Relaxed point defects in LaZnOP (P4/nmm)

Each is one defect in a periodic cell, named by the atoms that it adds and removes. Nearby atoms may have rearranged, and its site needn't be the most stable one. Unless it was free, the lattice is the bulk crystal's, which may come from another functional.

Zn in place of one O atom (La16O15P16Zn17, charge +4), loosely relaxed in r2SCAN:
64
Lattice="-8.0585 -8.0585 0 8.0585 -8.0585 0 0 -8.0585 8.9379" pbc="T T T"
O -0.979 -11.11 0.014
O 1.016 -9.087 0.04
O -3.098 -8.967 0.01
O 3.043 -7.05 0.018
O -3.097 -5.133 0.01
O 1.017 -5.014 0.038
O -0.978 -2.991 0.013
O -0.98 -7.05 0.072
La 1.049 -11.111 1.217
La 5.052 -7.051 1.214
La 1.049 -2.992 1.217
La -3.033 -11.063 1.272
La 5.027 -11.096 1.273
La 1.061 -7.05 1.294
La -2.867 -7.05 1.371
La 0.884 -15.11 1.763
P -5.01 -13.063 3
P 3.014 -13.132 3.037
P -1.015 -9.08 3.011
P 3.048 -9.096 2.999
P -5.044 -9.031 3.038
P -1.016 -5.023 3.012
P -0.997 -17.112 3.062
P -0.996 -13.109 3.063
Zn -4.929 -15.109 4.382
Zn -7.035 -13.004 4.386
Zn 1.024 -9.154 4.385
Zn -1.072 -7.051 4.44
Zn -0.999 -19.14 4.472
Zn 1.021 -17.142 4.532
Zn -3.015 -13.096 4.461
Zn 1.023 -13.08 4.533
Zn 5.034 -13.106 4.463
Zn -5.033 -11.058 4.462
Zn -0.997 -11.08 4.472
Zn 3.024 -11.104 4.458
Zn -3.022 -9.057 4.462
Zn 5.042 -9.064 4.46
Zn -1.039 -15.112 4.581
Zn 3.042 -15.112 4.554
P 1.047 -7.05 5.676
P 1.01 -19.148 5.93
P 1 -15.111 5.948
P 5.054 -15.111 5.936
P -3.006 -11.07 5.893
P 1.011 -11.071 5.928
P 5.05 -11.09 5.892
P -3.06 -15.11 5.955
La -4.905 -17.33 7.514
La -4.904 -12.889 7.515
La -1.152 -21.049 7.639
La -1.151 -9.17 7.638
La -0.976 -17.093 7.739
La 2.999 -17.084 7.694
La -0.975 -13.124 7.738
La 3 -13.133 7.693
Zn -7.15 -15.111 7.877
O 7.138 -15.11 8.836
O 1.292 -21.525 8.9
O -3.019 -21.137 8.936
O 3.03 -19.149 8.906
O 5.039 -17.14 8.935
O -6.766 -16.754 8.901
O 3.03 -11.069 8.905

Zn in place of one O atom (La16O15P16Zn17, charge +3, atomic moments summing to 0.5 μB), loosely relaxed in r2SCAN:
64
Lattice="-8.0585 -8.0585 0 8.0585 -8.0585 0 0 -8.0585 8.9379" pbc="T T T"
O -0.958 -15.11 0.038
O -3.018 -13.091 0.008
O -0.971 -11.118 0.014
O 1.02 -9.085 0.031
O 5.04 -9.07 0.006
O -0.993 -7.051 0.05
O 3.029 -7.051 0.021
O 1.021 -5.017 0.032
O -0.971 -2.983 0.014
La 1.048 -11.119 1.212
La 1.05 -2.983 1.211
La -3.014 -11.081 1.268
La 5.044 -11.078 1.268
La -2.924 -7.051 1.295
La 1.036 -7.051 1.277
La 5.027 -7.052 1.252
La 0.819 -15.11 1.706
P -5.02 -13.076 3.006
P 3.004 -13.131 3.015
P -1.025 -9.076 3.003
P 3.035 -9.085 3.006
P -5.055 -9.031 3.014
P -1.027 -5.023 3.002
P -1.008 -17.124 3.069
P -1.009 -13.098 3.071
Zn -4.974 -15.11 4.42
Zn -7.042 -13.015 4.389
Zn -5.031 -11.052 4.444
Zn 3.025 -11.109 4.445
Zn 1.015 -9.144 4.394
Zn -1.106 -7.049 4.414
Zn -0.995 -19.153 4.485
Zn 1.019 -17.139 4.521
Zn 3.022 -15.111 4.524
Zn -3.027 -13.093 4.467
Zn 1.018 -13.082 4.517
Zn 5.024 -13.109 4.454
Zn -0.995 -11.065 4.483
Zn -3.034 -9.053 4.451
Zn 5.03 -9.068 4.463
Zn -1.051 -15.113 4.579
P 0.978 -7.049 5.697
P 1.024 -19.144 5.92
P -3.058 -15.111 5.948
P 0.997 -15.11 5.938
P 5.033 -15.111 5.926
P -3.001 -11.059 5.89
P 1.023 -11.078 5.92
P 5.055 -11.101 5.89
La -4.875 -17.334 7.522
La -4.875 -12.885 7.523
La -1.075 -21.133 7.7
La -0.961 -17.116 7.732
La 3.019 -17.082 7.701
La -0.961 -13.103 7.732
La 3.02 -13.137 7.701
La -1.073 -9.086 7.7
Zn -6.732 -15.108 7.904
O 1.14 -21.414 8.881
O -5.019 -19.136 8.917
O 3.039 -19.141 8.919
O -3.062 -17.073 8.932
O -6.918 -16.862 8.88
O -3.062 -13.145 8.932

Zn in place of one P atom (La16O16P15Zn17, charge -2, atomic moments summing to 0.5 μB), loosely relaxed in r2SCAN:
64
Lattice="-8.0585 -8.0585 0 8.0585 -8.0585 0 0 -8.0585 8.9379" pbc="T T T"
O -0.997 -15.107 0.014
O 1.009 -13.101 0.007
O -7.05 -9.055 0.011
O -1.018 -7.051 0.002
O 3.034 -7.051 0.016
O -5.042 -7.05 0.011
O 1.004 -5.017 0.034
La -3.026 -11.087 1.214
La 1.003 -11.076 1.233
La 5.04 -11.077 1.22
La -3.023 -7.061 1.24
La 5.036 -7.061 1.243
La 1.003 -7.048 1.222
La 1.006 -15.112 1.286
La 1.004 -3.01 1.253
P -1.06 -17.205 2.937
P -4.981 -9.148 2.934
P -5.048 -13.132 3.018
P -1.013 -13.088 3.026
P -0.989 -9.072 3.012
P 3.005 -9.084 3.021
P -1.009 -5.065 3.021
P 2.992 -13.134 3.076
Zn -0.985 -19.122 4.444
Zn -3.015 -13.123 4.437
Zn -5.062 -11.07 4.436
Zn -3.037 -9.054 4.41
Zn 5.061 -9.054 4.413
Zn 1.016 -16.982 4.512
Zn -7.052 -13.092 4.47
Zn 5.027 -13.122 4.454
Zn -1 -11.076 4.472
Zn 2.999 -11.087 4.49
Zn 1.008 -9.026 4.467
Zn -0.983 -7.061 4.489
Zn 2.993 -7.064 4.495
Zn 2.966 -15.178 4.63
Zn -0.928 -15.143 4.615
Zn 0.975 -13.077 4.603
P 1.01 -19.151 5.886
P -3.083 -15.123 5.888
P 5.115 -15.129 5.896
P -3.031 -11.082 5.881
P 5.043 -11.084 5.887
P 0.998 -10.953 5.933
P 1.007 -7.02 5.928
Zn 1.021 -15.039 6.04
La -0.998 -17.108 7.65
La -0.998 -21.162 7.689
La -5.041 -17.115 7.69
La 3.02 -17.107 7.658
La -5.038 -13.1 7.689
La -0.988 -13.095 7.669
La 3.008 -13.096 7.67
La -0.996 -9.055 7.691
O -0.995 -19.14 8.909
O 3.014 -19.143 8.919
O -3.017 -17.121 8.902
O 1.005 -17.131 8.931
O 5.032 -17.124 8.905
O -3.034 -13.102 8.928
O 5.046 -13.105 8.915
O -1.006 -11.075 8.913
O 3.02 -11.074 8.912

Zn in place of one La atom (La15O16P16Zn17, charge -1), loosely relaxed in r2SCAN:
64
Lattice="-8.0585 -8.0585 0 8.0585 -8.0585 0 0 -8.0585 8.9379" pbc="T T T"
O -3.019 -13.091 0.024
O -5.034 -11.079 0.03
O -1.005 -11.079 0.025
O 3.026 -11.079 0.029
O -3.023 -9.062 0.023
O 5.04 -9.064 0.025
O -3.022 -5.037 0.026
O -1.005 -3.021 0.027
O 1.007 -9.077 0.06
O -1.016 -7.049 0.065
O 3.037 -7.048 0.065
O 1.007 -5.024 0.061
Zn 1.009 -15.111 0.2
La 1.007 -11.181 1.247
La 1.007 -2.92 1.25
La -3.023 -11.077 1.272
La 5.035 -11.078 1.273
La -3.127 -7.051 1.25
La 1.008 -7.053 1.291
La 5.137 -7.047 1.25
P -1.032 -17.139 3.05
P -5.032 -13.086 3.06
P -1.03 -13.077 3.051
P 3.045 -13.074 3.051
P -5.012 -9.086 3.05
P -1.014 -9.071 3.063
P 3.029 -9.073 3.06
P -1.013 -5.03 3.062
Zn 1.009 -17.099 4.423
Zn 1.009 -13.121 4.426
Zn -1.025 -19.119 4.502
Zn -3.009 -17.134 4.486
Zn -5.019 -15.109 4.488
Zn -0.993 -15.11 4.459
Zn 3.001 -15.111 4.45
Zn -7.048 -13.075 4.471
Zn -3.008 -13.08 4.483
Zn 5.025 -13.079 4.483
Zn -5.023 -11.061 4.503
Zn -1.024 -11.099 4.505
Zn 3.035 -11.099 4.506
Zn -3.033 -9.078 4.485
Zn 1.011 -9.083 4.468
Zn -1.028 -7.051 4.495
P 1.006 -19.121 5.926
P -3.01 -15.107 5.931
P 1.008 -15.11 5.92
P 5.02 -15.107 5.931
P 1.007 -11.094 5.926
P 1.01 -7.05 5.922
P -3.024 -11.081 5.977
P 5.036 -11.077 5.976
La -1.035 -21.118 7.67
La -5 -17.158 7.669
La -0.99 -17.107 7.745
La 3.013 -17.107 7.747
La -4.999 -13.061 7.67
La -0.991 -13.107 7.742
La 3.013 -13.107 7.746
La -1.036 -9.1 7.668
O 1.01 -21.165 8.854
O -5.052 -15.11 8.862
O 7.069 -15.11 8.858
O 1.009 -9.057 8.853
